Relaxed surfaces of Ti6GaGe (P-6m2)

Miller indices refer to the conventional cell with roughly a = 5.7 Å, c = 4.6 Å. A slab's termination, or an adsorbate's site, needn't be the most stable one. Unless it was free, the lattice is the bulk crystal's, which may come from another functional.

A (0001) slab with CO added as an adsorbate (CGa2Ge2OTi12), relaxed in RPBE with the first 8 atoms held:
18
Lattice="5.75 0 0 -2.875 4.9796 0 0 0 21.6891" pbc="T T F"
Ga 0 0 6.026
Ti -1.388 2.519 6.198
Ti 1.388 2.519 6.198
Ti 0 4.922 6.198
Ti 1.413 0.816 8.43
Ti 4.337 0.816 8.43
Ge 0 3.32 8.43
Ti 2.875 3.348 8.43
Ti -1.394 2.483 10.744
Ti 1.393 2.482 10.744
Ti 0.001 4.957 10.803
Ga 2.875 4.965 10.827
Ge 0 3.334 12.991
Ti 2.874 3.255 13.117
Ti 1.379 0.825 13.224
Ti 4.373 0.828 13.223
C 2.876 4.622 14.451
O 0 0.875 14.871

A (0001) slab with CO added as an adsorbate (CGa2Ge2OTi12), relaxed in RPBE with the first 8 atoms held:
18
Lattice="5.75 0 0 -2.875 4.9796 0 0 0 21.6891" pbc="T T F"
Ge 0 3.32 5.993
Ti 1.406 0.812 6.191
Ti 4.344 0.812 6.191
Ti 2.875 3.356 6.191
Ga 0 0 8.43
Ti -1.404 2.509 8.43
Ti 1.404 2.509 8.43
Ti 0 4.941 8.43
Ti 1.412 0.81 10.769
Ti 4.294 0.84 10.785
Ge 0.003 3.318 10.796
Ti 2.88 3.351 10.769
Ga 5.726 0.013 13.012
Ti 1.488 2.461 13.115
Ti -1.385 2.522 13.16
Ti -0.002 4.918 13.16
C 0.277 3.16 14.424
O -0.809 3.786 14.8

A (0001) slab with CO added as an adsorbate (CGa2Ge2OTi12), relaxed in RPBE with the first 8 atoms held:
18
Lattice="5.75 0 0 -2.875 4.9796 0 0 0 21.6891" pbc="T T F"
Ge 0 3.32 5.993
Ti 1.406 0.812 6.191
Ti 4.344 0.812 6.191
Ti 2.875 3.356 6.191
Ga 0 0 8.43
Ti -1.404 2.509 8.43
Ti 1.404 2.509 8.43
Ti 0 4.941 8.43
Ti 1.393 0.804 10.807
Ti 4.287 0.824 10.772
Ge 0.008 3.324 10.805
Ti 2.857 3.301 10.772
Ga 2.831 4.954 12.979
Ti -1.393 2.516 13.122
Ti 2.878 0.052 13.199
Ti 1.484 2.466 13.198
C 3.136 1.814 14.422
O 2.037 1.176 14.791
